Relaxed surfaces of Pd2SiZn (P21)

Miller indices refer to the conventional cell with roughly a = 9.7 Å, b = 4.8 Å, c = 4.8 Å, beta = 90.5°. A slab's termination, or an adsorbate's site, needn't be the most stable one. Unless it was free, the lattice is the bulk crystal's, which may come from another functional.

A (001) slab (24 Pd, 12 Si and 12 Zn atoms), relaxed in r2SCAN with the first 16 atoms held:
48
Lattice="4.8241 0 0 0 9.6379 0 0 0 27.4596" pbc="T T F"
Pd 4.186 3.15 11.955
Si 1.72 4.032 12.034
Pd 4.052 7.836 12.115
Zn 1.607 8.871 12.151
Zn 4.019 0.723 12.931
Pd 1.64 1.758 12.966
Si 4.132 5.562 13.047
Pd 1.774 6.445 13.126
Zn 3.204 3.114 14.413
Pd 0.754 4.083 14.392
Pd 0.629 8.929 14.509
Si 3.145 7.961 14.571
Si 0.733 1.619 15.326
Pd 3.041 0.65 15.388
Pd 3.166 5.497 15.504
Zn 0.792 6.466 15.483
Pd 4.3 3.475 7.26
Zn 1.747 8.927 7.358
Si 1.962 4.047 7.498
Pd 4.087 7.861 7.533
Zn 4.032 0.845 7.81
Pd 1.618 1.745 8.179
Pd 1.704 6.407 8.215
Si 4.089 5.631 8.303
Zn 3.252 3.068 9.618
Pd 0.807 4.096 9.695
Pd 0.665 8.971 9.69
Si 3.115 7.951 9.772
Pd 3.083 0.637 10.541
Si 0.747 1.602 10.528
Zn 0.798 6.521 10.638
Pd 3.168 5.522 10.668
Pd 4.144 3.126 16.781
Si 1.718 4.036 16.83
Pd 4.027 7.818 16.981
Zn 1.589 8.838 17.046
Si 4.322 5.431 17.632
Zn 4.062 0.692 17.706
Pd 1.667 1.812 17.676
Pd 1.801 6.36 17.941
Pd 0.91 3.986 19.24
Si 2.959 8.362 19.414
Pd 0.583 8.992 19.51
Pd 4.099 6.309 19.771
Si 0.463 1.731 19.856
Zn 3.33 3.734 19.976
Pd 2.917 1.055 20.053
Zn 1.657 6.208 20.489

A (001) slab (48 Pd, 24 Si and 24 Zn atoms), relaxed in r2SCAN with the first 40 atoms held:
96
Lattice="4.8241 0 0 0 19.2759 0 0 0 28.7473" pbc="T T F"
Zn 3.204 3.114 11.977
Pd 0.754 4.083 11.955
Zn 3.204 12.752 11.977
Pd 0.754 13.72 11.955
Si 3.145 7.961 12.134
Pd 0.629 8.929 12.072
Si 3.145 17.599 12.134
Pd 0.629 18.567 12.072
Si 0.733 1.619 12.889
Si 0.733 11.257 12.889
Pd 3.041 0.65 12.951
Zn 0.792 6.466 13.046
Pd 3.041 10.288 12.951
Zn 0.792 16.104 13.046
Pd 3.166 5.497 13.067
Pd 3.166 15.135 13.067
Pd 4.186 3.135 14.334
Pd 4.186 12.773 14.334
Si 1.72 4.017 14.412
Si 1.72 13.655 14.412
Pd 4.052 7.821 14.493
Zn 1.607 8.856 14.529
Pd 4.052 17.459 14.493
Zn 1.607 18.494 14.529
Zn 4.019 0.709 15.309
Pd 1.64 1.744 15.345
Zn 4.019 10.347 15.309
Pd 1.64 11.382 15.345
Si 4.132 5.548 15.426
Si 4.132 15.186 15.426
Pd 1.774 6.43 15.504
Pd 1.774 16.068 15.504
Zn 3.204 3.099 16.792
Pd 0.754 4.068 16.771
Zn 3.204 12.737 16.792
Pd 0.754 13.706 16.771
Si 3.145 7.946 16.949
Pd 0.629 8.915 16.887
Si 3.145 17.584 16.949
Pd 0.629 18.553 16.887
Zn 4.006 13.035 6.965
Pd 0.507 8.651 7.39
Pd 0.498 18.251 7.424
Zn 0.882 15.577 7.541
Si 2.899 7.877 7.596
Si 2.878 17.525 7.595
Pd 1.623 12.977 7.67
Pd 2.967 10.283 7.969
Pd 2.951 0.583 8.079
Si 0.524 10.918 8.081
Si 0.506 1.258 8.223
Zn 0.763 6.19 8.15
Pd 3.284 15.247 8.222
Pd 3.158 5.56 8.361
Pd 4.177 3.144 9.379
Si 1.707 4.009 9.533
Pd 4.184 12.861 9.518
Pd 4.099 7.766 9.794
Zn 1.665 8.881 9.754
Si 1.889 13.791 9.827
Pd 4.086 17.405 9.771
Zn 1.634 18.502 9.776
Zn 3.987 10.376 10.425
Zn 3.99 0.744 10.478
Pd 1.62 1.772 10.495
Pd 1.598 11.408 10.483
Si 4.107 5.478 10.621
Si 4.13 15.188 10.627
Pd 1.746 6.461 10.727
Pd 1.739 16.09 10.689
Si 0.746 1.587 17.675
Pd 3.046 10.243 17.741
Si 0.675 11.253 17.669
Pd 3.045 0.58 17.792
Pd 3.213 15.137 17.774
Zn 0.827 16.149 17.844
Pd 3.203 5.48 17.882
Zn 0.796 6.477 17.867
Pd 4.157 3.026 19.087
Si 1.684 3.98 19.144
Pd 4.113 12.828 19.218
Si 1.665 13.621 19.153
Pd 4.009 7.875 19.28
Pd 4.036 17.478 19.302
Zn 1.581 8.798 19.602
Zn 1.618 18.393 19.697
Pd 1.666 11.391 19.904
Pd 1.715 1.702 20.029
Si 4.36 15.178 19.986
Zn 4.135 10.327 20.087
Zn 4.158 0.633 20.178
Pd 1.759 6.298 20.241
Pd 1.87 15.768 20.208
Si 4.15 5.714 20.31
Pd 0.618 4.014 21.332
Zn 3.059 3.259 21.564

A (100) slab (16 Pd, 8 Si and 8 Zn atoms), relaxed in r2SCAN:
32
Lattice="4.8154 0 0 0 4.8241 0 0 0 32.1379" pbc="T T F"
Pd 4.242 3.956 7.287
Si 1.74 3.124 7.407
Zn 4.211 1.549 8.001
Pd 1.791 0.715 8.091
Pd 2.836 3.198 9.552
Si 0.393 4.123 9.603
Zn 2.796 0.816 10.519
Pd 0.428 1.8 10.544
Pd 4.406 4.205 11.927
Zn 2.028 3.209 12.041
Si 4.469 1.692 12.89
Pd 2.015 0.775 13.029
Pd 3.033 3.049 14.431
Zn 0.573 4.035 14.398
Si 2.954 0.688 15.302
Pd 0.595 1.658 15.355
Si 1.949 3.1 16.836
Pd 4.308 4.07 16.783
Pd 1.87 0.637 17.707
Zn 4.33 1.623 17.74
Pd 2.888 3.187 19.109
Si 0.434 4.104 19.248
Zn 2.875 0.797 20.097
Pd 0.497 1.792 20.211
Zn 2.106 3.228 21.619
Pd 4.475 4.212 21.594
Si 4.51 1.711 22.535
Pd 2.067 0.786 22.586
Pd 3.112 3.127 24.047
Zn 0.692 3.961 24.136
Si 3.163 0.711 24.731
Pd 0.661 1.544 24.851

A (010) slab (24 Pd, 12 Si and 12 Zn atoms), relaxed in r2SCAN with the first 16 atoms held:
48
Lattice="4.8154 0 0 0.0292 9.6379 0 0 0 27.4853" pbc="T T F"
Pd 4.378 0.681 11.964
Zn 0.544 3.141 12.127
Pd 4.276 5.528 12.089
Si 0.401 7.989 12.068
Zn 2.02 0.747 12.942
Pd 2.857 7.856 12.975
Pd 3.002 3.17 13.109
Si 1.918 5.586 13.055
Pd 0.467 8.957 14.376
Si 4.443 1.649 14.48
Pd 0.568 4.11 14.501
Zn 4.3 6.497 14.539
Pd 1.987 1.782 15.387
Zn 2.825 8.891 15.354
Si 2.927 4.052 15.467
Pd 1.842 6.468 15.521
Zn 0.616 2.992 7.305
Pd 4.431 0.583 7.425
Pd 4.476 5.551 7.377
Si 0.372 7.844 7.53
Zn 2.047 0.767 8.01
Pd 2.771 7.821 8.078
Si 2.046 5.473 8.154
Pd 3.046 3.178 8.26
Si 4.45 1.648 9.684
Pd 0.577 4.082 9.694
Zn 4.26 6.501 9.735
Pd 0.536 8.917 9.691
Pd 2.006 1.772 10.547
Zn 2.886 8.863 10.514
Si 2.924 4.074 10.595
Pd 1.832 6.443 10.674
Pd 4.365 0.696 16.788
Pd 4.291 5.541 16.945
Si 0.428 8 16.896
Zn 0.511 3.13 16.965
Zn 2.005 0.732 17.725
Pd 2.951 3.185 17.833
Si 1.882 5.553 17.845
Pd 2.912 7.855 17.775
Pd 0.496 8.966 19.171
Si 4.45 1.61 19.336
Pd 0.413 4.055 19.394
Zn 4.393 6.558 19.537
Pd 2.013 1.832 20.095
Si 2.832 4.198 20.064
Pd 1.976 6.44 20.1
Zn 2.888 9.022 20.082

A (10-1) slab (24 Pd, 12 Si and 12 Zn atoms), relaxed in r2SCAN:
48
Lattice="4.8241 0 0 0 10.787 0 0 0 25.8238" pbc="T T F"
Zn 4.052 1.707 7.186
Pd 3.125 6.853 7.425
Pd 4.171 4.271 7.473
Si 1.721 4.863 7.647
Zn 0.75 7.637 7.551
Pd 1.622 2.455 7.674
Si 2.951 9.274 7.727
Pd 0.563 10.255 7.919
Pd 3.024 0.414 9.223
Si 4.173 5.817 9.424
Zn 3.211 3.069 9.531
Si 0.711 1.255 9.631
Pd 4.122 8.245 9.66
Pd 1.786 6.596 9.932
Pd 0.802 3.919 10.005
Zn 1.673 9.189 10.115
Zn 4.038 10.211 11.396
Pd 4.196 2.013 11.62
Pd 3.187 4.691 11.588
Pd 1.651 0.322 11.901
Si 3.166 7.285 11.87
Zn 0.804 5.568 12.026
Si 1.735 2.773 12.132
Pd 0.656 8.212 12.247
Pd 3.068 9.037 13.577
Si 4.147 3.689 13.692
Zn 3.216 0.894 13.798
Pd 4.064 6.14 13.923
Si 0.754 9.963 13.954
Pd 0.775 1.77 14.235
Pd 1.784 4.448 14.204
Zn 1.626 7.038 14.428
Zn 4.085 8.06 15.709
Pd 3.214 2.542 15.819
Pd 4.198 10.653 15.892
Si 3.123 5.207 16.193
Pd 1.71 9.004 16.164
Zn 0.799 3.392 16.293
Si 1.761 0.645 16.4
Pd 0.612 6.047 16.601
Pd 2.975 6.993 17.905
Si 0.538 7.974 18.097
Si 4.133 1.599 18.177
Pd 4.034 4.007 18.15
Zn 3.162 9.612 18.272
Pd 1.759 2.19 18.351
Pd 0.713 10.396 18.399
Zn 1.64 4.755 18.638

A (101) slab (24 Pd, 12 Si and 12 Zn atoms), relaxed in r2SCAN with the first 16 atoms held:
48
Lattice="4.8241 0 0 0 10.7609 0 0 0 25.8781" pbc="T T F"
Pd 1.64 7.137 11.453
Zn 0.792 1.712 11.597
Pd 0.754 9.854 11.688
Zn 1.607 4.513 11.854
Zn 4.019 6.196 11.884
Pd 3.166 0.855 12.05
Zn 3.204 8.997 12.14
Pd 4.052 3.572 12.285
Si 0.733 8.068 13.625
Pd 1.774 2.78 13.811
Si 1.72 0.134 13.915
Pd 0.629 5.621 13.936
Si 4.132 1.956 14.136
Pd 3.041 7.23 14.114
Pd 4.186 10.071 14.239
Si 3.145 4.783 14.425
Zn 0.8 10.29 7.199
Zn 3.884 3.951 7.412
Pd 1.5 4.943 7.367
Zn 1.71 2.356 7.464
Zn 3.299 6.819 7.598
Pd 0.903 7.737 7.66
Pd 3.198 9.499 7.842
Pd 4.138 1.464 8.054
Si 0.695 5.917 9.391
Pd 1.775 0.639 9.477
Pd 0.627 3.463 9.639
Si 1.753 8.762 9.648
Pd 3.068 5.081 9.79
Si 4.129 10.591 9.837
Pd 4.117 7.907 9.966
Si 3.122 2.645 10.134
Pd 1.621 9.266 15.762
Zn 0.847 3.865 15.901
Pd 0.759 1.213 15.974
Zn 1.627 6.6 16.204
Zn 4.012 8.345 16.207
Pd 3.216 2.972 16.276
Zn 3.197 0.367 16.457
Pd 4.08 5.712 16.64
Si 0.634 10.197 17.991
Si 1.729 2.105 18.2
Si 4.456 3.883 18.246
Pd 1.913 4.745 18.204
Pd 0.621 7.792 18.273
Si 2.993 7.08 18.447
Pd 2.995 9.468 18.408
Pd 4.168 1.49 18.55

A (021) slab (40 Pd, 20 Si and 20 Zn atoms), relaxed in r2SCAN with the first 19 atoms held:
80
Lattice="9.6379 0 0 -0.0292 10.7714 0 0 0 23.671" pbc="T T F"
Zn 3.143 2.037 10.061
Zn 0.753 1.076 11.453
Si 5.591 1.231 11.502
Pd 1.773 6.509 11.467
Pd 6.459 6.711 11.515
Pd 0.665 9.301 11.635
Zn 6.495 4.074 11.739
Pd 5.512 9.461 11.695
Pd 7.865 0.362 11.848
Si 1.648 3.906 11.756
Zn 8.885 5.764 11.803
Pd 3.179 0.279 12.04
Pd 8.958 3.13 12.029
Si 4.047 5.711 11.956
Si 7.975 8.617 12.094
Pd 4.112 3.082 12.193
Zn 3.128 8.503 12.218
Pd 1.788 2.203 13.624
Zn 0.738 7.542 13.61
Zn 0.667 9.791 7.143
Zn 6.63 2.017 7.333
Pd 1.85 4.109 7.254
Pd 6.394 4.584 7.254
Zn 8.812 3.722 7.395
Si 5.442 9.672 7.428
Pd 0.637 7.293 7.517
Pd 5.557 7.252 7.514
Pd 7.812 9.042 7.513
Si 4.165 3.533 7.618
Zn 3.118 6.307 7.592
Si 1.765 1.77 7.674
Pd 4.077 0.992 7.817
Pd 9.047 1.138 7.833
Si 7.928 6.566 7.763
Pd 3.133 8.869 7.781
Zn 0.76 5.434 9.235
Pd 6.48 0.29 9.274
Si 5.525 5.483 9.323
Pd 1.8 10.758 9.359
Pd 0.679 2.929 9.574
Pd 5.555 2.96 9.605
Si 1.619 8.164 9.597
Zn 6.502 8.402 9.598
Zn 8.87 10.099 9.624
Pd 7.851 4.714 9.7
Si 4.109 9.994 9.743
Pd 3.179 4.595 9.87
Si 7.989 2.18 9.981
Pd 4.079 7.344 10.029
Pd 8.888 7.456 9.959
Si 5.577 7.691 13.647
Pd 6.442 2.398 13.658
Pd 0.675 4.973 13.757
Pd 5.541 5.14 13.865
Si 1.625 10.364 13.904
Zn 6.494 10.501 13.894
Zn 8.89 1.476 13.963
Pd 7.829 6.803 14.032
Si 4.098 1.426 14.101
Pd 3.196 6.774 14.071
Pd 8.937 9.558 14.202
Zn 3.11 4.249 14.331
Si 7.961 4.277 14.268
Pd 4.105 9.616 14.373
Pd 1.847 8.619 15.777
Pd 6.486 8.751 15.802
Pd 0.667 0.613 15.882
Zn 0.766 3.173 15.92
Si 1.578 6.121 15.938
Pd 5.582 0.86 15.981
Si 5.555 3.416 15.953
Si 7.929 0.112 16.143
Pd 3.274 2.458 16.131
Si 4.231 7.779 16.102
Zn 8.995 7.841 16.143
Pd 7.843 2.568 16.151
Pd 8.967 5.277 16.216
Zn 6.498 6.12 16.26
Pd 4.015 5.369 16.413
Zn 3.09 10.746 16.56

A (410) slab (40 Pd, 20 Si and 20 Zn atoms), relaxed in r2SCAN with the first 19 atoms held:
80
Lattice="4.8154 0 0 0.0292 21.5696 0 0 0 23.65" pbc="T T F"
Pd 3.032 17.083 10.043
Zn 4.3 0.036 11.503
Pd 0.467 5.597 11.476
Si 4.472 10.861 11.451
Pd 0.598 16.258 11.507
Pd 4.407 8.364 11.616
Si 0.401 2.914 11.734
Zn 0.574 13.633 11.735
Pd 4.305 19.049 11.697
Zn 2.825 4.694 11.854
Si 2.956 15.368 11.886
Pd 1.871 20.715 11.916
Pd 2.857 2.043 12.021
Pd 2.017 10.109 11.975
Zn 2.049 7.519 12.112
Pd 3.032 12.767 12.199
Si 1.947 18.211 12.18
Pd 0.467 1.282 13.631
Si 4.472 6.546 13.607
Pd 0.575 3.387 7.243
Zn 4.146 8.642 7.151
Pd 0.417 14.063 7.346
Zn 0.731 0.849 7.44
Si 4.43 19.317 7.437
Si 2.917 2.492 7.544
Pd 4.23 6.107 7.482
Zn 2.799 13.35 7.472
Zn 2.025 16.102 7.549
Pd 4.422 16.914 7.515
Si 0.571 11.612 7.58
Pd 1.732 7.817 7.67
Pd 2.907 10.798 7.723
Pd 2.052 18.724 7.668
Si 1.848 5.387 7.763
Pd 3.14 21.46 7.905
Zn 4.261 4.364 9.346
Pd 0.444 9.877 9.288
Si 4.455 15.155 9.322
Pd 0.703 20.622 9.318
Pd 4.314 1.825 9.589
Si 0.34 7.18 9.559
Pd 4.339 12.634 9.572
Zn 0.618 17.979 9.62
Zn 2.816 9.034 9.679
Si 3.015 19.683 9.705
Pd 1.832 3.513 9.772
Pd 2.024 14.428 9.818
Pd 2.784 6.359 9.894
Si 1.974 1.027 9.991
Zn 1.97 11.833 9.999
Pd 0.577 11.923 13.648
Zn 4.339 17.269 13.616
Pd 4.43 4.051 13.743
Zn 0.616 9.261 13.897
Pd 4.285 14.712 13.857
Si 0.453 20.18 13.896
Zn 2.829 0.393 14.007
Si 3.014 11.045 14.037
Pd 1.911 16.403 14.003
Pd 1.989 5.778 14.077
Zn 2.053 3.191 14.237
Pd 2.925 19.307 14.218
Pd 3.073 8.448 14.344
Si 1.86 13.926 14.374
Pd 0.59 18.419 15.684
Si 4.361 2.129 15.865
Pd 0.73 7.572 15.886
Pd 4.447 21.28 15.874
Si 3.233 6.577 16.032
Pd 4.368 10.406 15.978
Si 0.377 15.869 16.009
Pd 2.085 12.124 16.059
Zn 4.496 13.045 16.055
Zn 3.024 17.586 16.132
Pd 1.926 1.51 16.188
Zn 0.696 4.912 16.168
Si 1.92 9.741 16.23
Pd 3.139 4.172 16.327
Pd 2.823 15.02 16.288
Zn 2.045 20.508 16.393

A (100) slab (8 Pd, 4 Si and 4 Zn atoms), relaxed in RPBE:
16
Lattice="4.894 0 0 0 4.9202 0 0 0 22.6729" pbc="T T F"
Pd 4.369 4.018 7.297
Si 1.807 3.183 7.435
Zn 4.319 1.566 7.986
Pd 1.857 0.719 8.112
Pd 2.941 3.268 9.591
Si 0.446 4.226 9.674
Zn 2.91 0.831 10.549
Pd 0.488 1.869 10.627
Pd 4.576 4.329 12.046
Zn 2.153 3.291 12.124
Si 4.617 1.765 12.999
Pd 2.123 0.808 13.081
Pd 3.207 3.179 14.561
Zn 0.744 4.026 14.687
Si 3.256 0.723 15.238
Pd 0.694 1.557 15.376

A (100) slab with H added as an adsorbate (1 H, 16 Pd, 8 Si and 8 Zn atoms), relaxed in RPBE with the first 16 atoms held:
33
Lattice="4.894 4.9202 0 -4.894 4.9202 0 0 0 22.6729" pbc="T T F"
Pd -0.525 4.018 6.047
Pd -0.525 8.938 6.047
Si -3.087 3.183 6.185
Si 1.807 3.183 6.185
Zn -0.575 1.566 6.736
Zn -0.575 6.486 6.736
Pd -3.037 5.639 6.862
Pd 1.857 5.639 6.862
Pd -1.953 3.268 8.341
Pd 2.941 3.268 8.341
Si 0.446 4.226 8.424
Si 0.446 9.146 8.424
Zn -1.984 5.751 9.299
Zn 2.91 5.751 9.299
Pd 0.488 1.869 9.377
Pd 0.488 6.789 9.377
Pd -0.308 4.345 10.809
Pd -0.332 9.229 10.799
Zn -2.741 3.297 10.862
Zn 2.148 3.293 10.884
Si -0.281 1.761 11.74
Pd -2.784 5.731 11.822
Pd 2.138 5.734 11.846
Si -0.29 6.719 11.754
Pd -1.723 3.192 13.292
Pd 3.159 3.184 13.401
Zn 0.675 4.101 13.392
Zn 0.689 9.034 13.422
Si -1.579 5.611 13.949
Si 3.338 5.693 13.97
Pd 0.693 6.561 14.087
Pd 0.768 1.641 14.179
H 1.78 3.103 14.611

A (100) slab with H added as an adsorbate (1 H, 16 Pd, 8 Si and 8 Zn atoms), relaxed in RPBE with the first 16 atoms held:
33
Lattice="4.894 4.9202 0 -4.894 4.9202 0 0 0 22.6729" pbc="T T F"
Pd -0.525 4.018 6.047
Pd -0.525 8.938 6.047
Si -3.087 3.183 6.185
Si 1.807 3.183 6.185
Zn -0.575 1.566 6.736
Zn -0.575 6.486 6.736
Pd -3.037 5.639 6.862
Pd 1.857 5.639 6.862
Pd -1.953 3.268 8.341
Pd 2.941 3.268 8.341
Si 0.446 4.226 8.424
Si 0.446 9.146 8.424
Zn -1.984 5.751 9.299
Zn 2.91 5.751 9.299
Pd 0.488 1.869 9.377
Pd 0.488 6.789 9.377
Pd -0.318 4.317 10.784
Pd -0.329 9.258 10.795
Zn -2.745 3.299 10.875
Zn 2.154 3.276 10.87
Si -0.283 1.77 11.771
Pd 2.1 5.728 11.823
Si -0.312 6.646 11.754
Pd -2.78 5.728 11.881
Pd -1.736 3.171 13.325
Pd -1.704 8.082 13.288
Zn 0.703 4.015 13.395
Zn 0.709 8.938 13.421
Si 3.174 5.629 13.99
Pd 0.603 6.452 14.129
Pd 0.583 1.554 14.18
Si -1.781 5.629 14.165
H -2.801 5.898 15.378

A (100) slab with CO added as an adsorbate (1 C, 1 O, 16 Pd, 8 Si and 8 Zn atoms), relaxed in RPBE with the first 16 atoms held:
34
Lattice="4.894 4.9202 0 -4.894 4.9202 0 0 0 22.6729" pbc="T T F"
Pd -0.525 4.018 6.047
Pd -0.525 8.938 6.047
Si -3.087 3.183 6.185
Si 1.807 3.183 6.185
Zn -0.575 1.566 6.736
Zn -0.575 6.486 6.736
Pd -3.037 5.639 6.862
Pd 1.857 5.639 6.862
Pd -1.953 3.268 8.341
Pd 2.941 3.268 8.341
Si 0.446 4.226 8.424
Si 0.446 9.146 8.424
Zn -1.984 5.751 9.299
Zn 2.91 5.751 9.299
Pd 0.488 1.869 9.377
Pd 0.488 6.789 9.377
Pd -0.31 4.326 10.79
Pd -0.316 9.265 10.793
Zn -2.734 3.272 10.869
Zn 2.17 3.295 10.875
Si -0.243 1.754 11.742
Pd -2.768 5.716 11.808
Si -0.232 6.66 11.786
Pd 2.097 5.726 11.895
Pd -1.63 3.16 13.283
Pd -1.641 8.058 13.305
Zn 0.788 8.895 13.393
Zn 0.784 4.004 13.476
Si -1.625 5.614 13.954
Si 3.343 5.608 13.971
Pd 0.76 1.522 14.14
Pd 0.829 6.442 14.352
C 0.931 6.543 16.312
O 0.943 6.636 17.46

A (100) slab with CO added as an adsorbate (1 C, 1 O, 16 Pd, 8 Si and 8 Zn atoms), relaxed in RPBE with the first 16 atoms held:
34
Lattice="4.894 4.9202 0 -4.894 4.9202 0 0 0 22.6729" pbc="T T F"
Pd -0.525 4.018 6.047
Pd -0.525 8.938 6.047
Si -3.087 3.183 6.185
Si 1.807 3.183 6.185
Zn -0.575 1.566 6.736
Zn -0.575 6.486 6.736
Pd -3.037 5.639 6.862
Pd 1.857 5.639 6.862
Pd -1.953 3.268 8.341
Pd 2.941 3.268 8.341
Si 0.446 4.226 8.424
Si 0.446 9.146 8.424
Zn -1.984 5.751 9.299
Zn 2.91 5.751 9.299
Pd 0.488 1.869 9.377
Pd 0.488 6.789 9.377
Pd -0.326 4.323 10.781
Pd -0.341 9.25 10.805
Zn -2.761 3.316 10.87
Zn 2.147 3.274 10.875
Si -0.325 1.773 11.726
Si -0.308 6.677 11.736
Pd 2.088 5.727 11.815
Pd -2.803 5.739 11.916
Pd -1.728 3.154 13.294
Pd -1.716 8.06 13.32
Zn 0.713 4.011 13.397
Zn 0.7 8.965 13.426
Si 3.116 5.614 14.017
Si -1.686 5.59 14.14
Pd 0.661 6.482 14.126
Pd 0.519 1.574 14.25
C -2.888 5.762 15.671
O -3.069 5.745 16.837

A (001) slab (16 Pd, 8 Si and 8 Zn atoms), relaxed in RPBE with the first 16 atoms held:
32
Lattice="4.9202 0 0 0 9.8157 0 0 0 22.8217" pbc="T T F"
Zn 3.273 3.162 9.647
Pd 0.769 4.159 9.619
Si 3.208 8.093 9.84
Pd 0.613 9.09 9.767
Pd 3.073 0.641 10.64
Si 0.748 1.638 10.566
Pd 3.229 5.572 10.788
Zn 0.813 6.569 10.76
Pd 4.29 3.169 12.034
Si 1.761 4.064 12.133
Pd 4.131 7.929 12.231
Zn 1.637 8.99 12.267
Zn 4.097 0.699 13.034
Pd 1.671 1.76 13.069
Si 4.221 5.624 13.167
Pd 1.83 6.519 13.267
Pd 4.305 3.54 7.205
Si 1.94 4.111 7.438
Zn 1.768 9.067 7.379
Pd 4.171 7.968 7.55
Zn 4.074 0.846 7.826
Pd 1.614 1.773 8.188
Si 4.154 5.716 8.326
Pd 1.754 6.512 8.271
Pd 0.79 4.095 14.527
Si 3.069 8.255 14.704
Pd 0.57 9.028 14.768
Zn 3.26 3.32 14.875
Si 0.501 1.635 15.234
Pd 2.978 0.754 15.44
Pd 3.53 5.923 15.462
Zn 1.016 6.531 15.79

A (001) slab (16 Pd, 8 Si and 8 Zn atoms), relaxed in RPBE with the first 16 atoms held:
32
Lattice="4.9202 0 0 0 9.8157 0 0 0 22.8217" pbc="T T F"
Pd 4.305 3.54 5.955
Zn 1.768 9.067 6.129
Si 1.94 4.111 6.188
Pd 4.171 7.968 6.3
Zn 4.074 0.846 6.576
Pd 1.614 1.773 6.938
Pd 1.754 6.512 7.021
Si 4.154 5.716 7.076
Zn 3.273 3.162 8.397
Pd 0.769 4.159 8.369
Pd 0.613 9.09 8.517
Si 3.208 8.093 8.59
Si 0.748 1.638 9.316
Pd 3.073 0.641 9.39
Pd 3.229 5.572 9.538
Zn 0.813 6.569 9.51
Pd 4.235 3.154 10.794
Si 1.745 4.083 10.879
Pd 4.076 7.911 11.053
Zn 1.598 8.967 11.078
Zn 4.142 0.674 11.742
Pd 1.704 1.836 11.723
Si 4.377 5.49 11.706
Pd 1.802 6.413 11.989
Pd 0.883 4.021 13.322
Si 2.998 8.47 13.463
Pd 0.575 9.098 13.607
Si 0.476 1.698 13.927
Pd 4.074 6.355 13.882
Zn 3.352 3.703 13.998
Pd 2.964 0.997 14.139
Zn 1.576 6.346 14.619

A (001) slab (16 Pd, 8 Si and 8 Zn atoms), relaxed in RPBE with the first 16 atoms held:
32
Lattice="4.9202 0 0 0 9.8157 0 0 0 22.8217" pbc="T T F"
Zn 1.016 6.531 5.782
Pd 2.978 0.754 6.132
Pd 3.53 5.923 6.11
Si 0.501 1.635 6.338
Zn 3.26 3.32 6.697
Pd 0.57 9.028 6.804
Si 3.069 8.255 6.868
Pd 0.79 4.095 7.045
Pd 1.83 6.519 8.305
Si 4.221 5.624 8.405
Zn 4.097 0.699 8.538
Pd 1.671 1.76 8.503
Pd 4.131 7.929 9.34
Zn 1.637 8.99 9.305
Si 1.761 4.064 9.439
Pd 4.29 3.169 9.538
Pd 3.26 5.575 10.829
Zn 0.839 6.605 10.827
Pd 3.137 0.619 10.949
Si 0.776 1.6 10.979
Si 3.187 8.07 11.719
Pd 0.84 4.136 11.817
Pd 0.676 9.108 11.801
Zn 3.326 3.082 11.905
Si 4.184 5.71 13.21
Pd 1.749 6.485 13.311
Pd 1.636 1.757 13.367
Zn 4.102 0.843 13.772
Pd 4.179 7.965 13.99
Si 2.005 4.096 14.052
Zn 1.787 9.057 14.202
Pd 4.386 3.552 14.303

A (001) slab with H added as an adsorbate (1 H, 32 Pd, 16 Si and 16 Zn atoms), relaxed in RPBE with the first 32 atoms held:
65
Lattice="-9.8404 0 0 -4.9202 -9.8157 0 0 0 22.8217" pbc="T T F"
Pd -10.456 -6.276 5.955
Pd -5.536 -6.276 5.955
Zn -8.073 -0.748 6.129
Zn -3.153 -0.748 6.129
Si -7.901 -5.704 6.188
Si -2.98 -5.704 6.188
Pd -10.59 -1.848 6.3
Pd -5.67 -1.848 6.3
Zn -10.687 -8.97 6.576
Zn -5.766 -8.97 6.576
Pd -13.147 -8.043 6.938
Pd -8.227 -8.043 6.938
Pd -8.086 -3.304 7.021
Pd -3.166 -3.304 7.021
Si -10.607 -4.1 7.076
Si -5.687 -4.1 7.076
Zn -11.488 -6.654 8.397
Zn -6.568 -6.654 8.397
Pd -9.071 -5.656 8.369
Pd -4.151 -5.656 8.369
Pd -9.227 -0.726 8.517
Pd -4.307 -0.726 8.517
Si -6.633 -1.723 8.59
Si -1.713 -1.723 8.59
Si -9.093 -8.178 9.316
Si -4.173 -8.178 9.316
Pd -11.687 -9.175 9.39
Pd -6.767 -9.175 9.39
Pd -11.531 -4.244 9.538
Pd -6.611 -4.244 9.538
Zn -9.028 -3.247 9.51
Zn -4.108 -3.247 9.51
Pd -10.534 -6.652 10.792
Pd -5.616 -6.671 10.78
Si -8.092 -5.732 10.882
Si -3.178 -5.749 10.856
Zn -8.246 -0.873 11.048
Pd -10.686 -1.917 11.052
Pd -5.761 -1.909 11.066
Zn -3.322 -0.85 11.062
Zn -10.633 -9.12 11.727
Pd -13.077 -8.021 11.689
Pd -8.147 -7.974 11.739
Si -10.379 -4.312 11.711
Si -5.474 -4.329 11.726
Zn -5.728 -9.151 11.75
Pd -8.011 -3.395 12.043
Pd -3.146 -3.395 12.015
Pd -4.048 -5.849 13.245
Pd -9.001 -5.779 13.309
Si -6.854 -1.353 13.434
Si -1.969 -1.373 13.437
Pd -4.378 -0.658 13.542
Pd -9.276 -0.754 13.567
Zn -6.517 -6.203 13.849
Si -4.464 -8.149 13.925
Pd -10.733 -3.471 13.905
Si -9.392 -8.089 13.954
Pd -5.798 -3.481 13.969
Pd -6.889 -8.862 14.147
Pd -11.83 -8.83 14.117
Zn -11.44 -6.107 14.053
Zn -3.34 -3.646 14.677
Zn -8.303 -3.518 14.662
H -4.898 -3.331 15.475
